Relaxed structures from a DFT study of the gas-phase reaction Ru(C2H5)Cp(CO) + Si(OH)(CH3)(OSiH3)2 → RuH(OSi(CH3)(OSiH3)2)(C2H5)Cp(CO); second reactant: a molecular model of a silanol beside a methyl, surface modeled: a low-k organosilicate

They can include metastable forms and fragments. Learned potentials proposed many of the starting structures.

A free molecule (9 C, 20 H, 4 O, 1 Ru and 3 Si atoms, singlet), relaxed in ωB97X-D3(BJ):
37
pbc="F F F"
Ru 0.719 -0.293 0.788
C -1.076 -0.815 1.865
H -1.827 -1.057 1.101
H -1.365 0.153 2.293
C -0.979 -1.909 2.917
H -1.97 -2.088 3.371
H -0.642 -2.87 2.497
H -0.294 -1.648 3.739
C -2.848 1.949 -1.533
H -2.608 3.002 -1.318
H -3.261 1.89 -2.552
H -3.625 1.625 -0.824
Si -1.338 0.889 -1.371
O -0.689 1.011 0.08
O -1.734 -0.675 -1.739
Si -1.389 -1.572 -3.064
H -2.032 -2.9 -2.902
H 0.08 -1.768 -3.21
H -1.907 -0.93 -4.301
O -0.274 1.318 -2.574
Si 1.187 2.033 -2.628
H 1.407 2.933 -1.463
H 2.279 1.02 -2.634
H 1.288 2.834 -3.875
C 2.094 -0.755 2.416
H 2.071 -1.697 2.96
C 2.835 -0.488 1.221
H 3.475 -1.192 0.691
C 2.615 0.887 0.865
H 3.028 1.402 0
C 1.757 1.458 1.845
H 1.341 2.464 1.81
C 1.432 0.461 2.798
H 0.775 0.592 3.656
C 0.319 -1.966 0.115
O 0.109 -3.017 -0.285
H 1.048 -0.284 -0.754

The reactants' complex (9 C, 20 H, 4 O, 1 Ru and 3 Si atoms, singlet), relaxed in ωB97X-D3(BJ):
37
pbc="F F F"
Ru 1.7 -1.015 0.067
C 1.518 -0.776 -1.997
H 1.059 0.13 -2.408
H 1.153 -1.679 -2.5
C 2.98 -0.714 -1.771
H 3.562 -1.574 -2.125
H 3.467 0.231 -2.046
H 3.293 -0.692 -0.568
C 1.473 -1.819 2.138
H 1.704 -1.251 3.038
C 0.208 -1.826 1.446
H -0.688 -1.279 1.736
C 0.317 -2.717 0.336
H -0.479 -2.941 -0.373
C 1.651 -3.22 0.304
H 2.053 -3.929 -0.419
C 2.359 -2.663 1.428
H 3.398 -2.862 1.69
C 1.451 0.795 0.397
O 1.251 1.899 0.663
C -4.112 0.732 -0.447
H -4.367 0.789 -1.516
H -4.456 -0.241 -0.063
H -4.662 1.527 0.08
Si -2.295 0.926 -0.202
O -1.539 -0.249 -1.043
H -0.589 -0.401 -0.888
O -1.915 0.804 1.389
Si -1.451 1.746 2.646
H -0.283 1.108 3.306
H -1.094 3.114 2.202
H -2.565 1.824 3.628
O -1.831 2.416 -0.684
Si -0.801 3.252 -1.637
H -0.142 4.316 -0.841
H 0.233 2.358 -2.219
H -1.564 3.88 -2.748
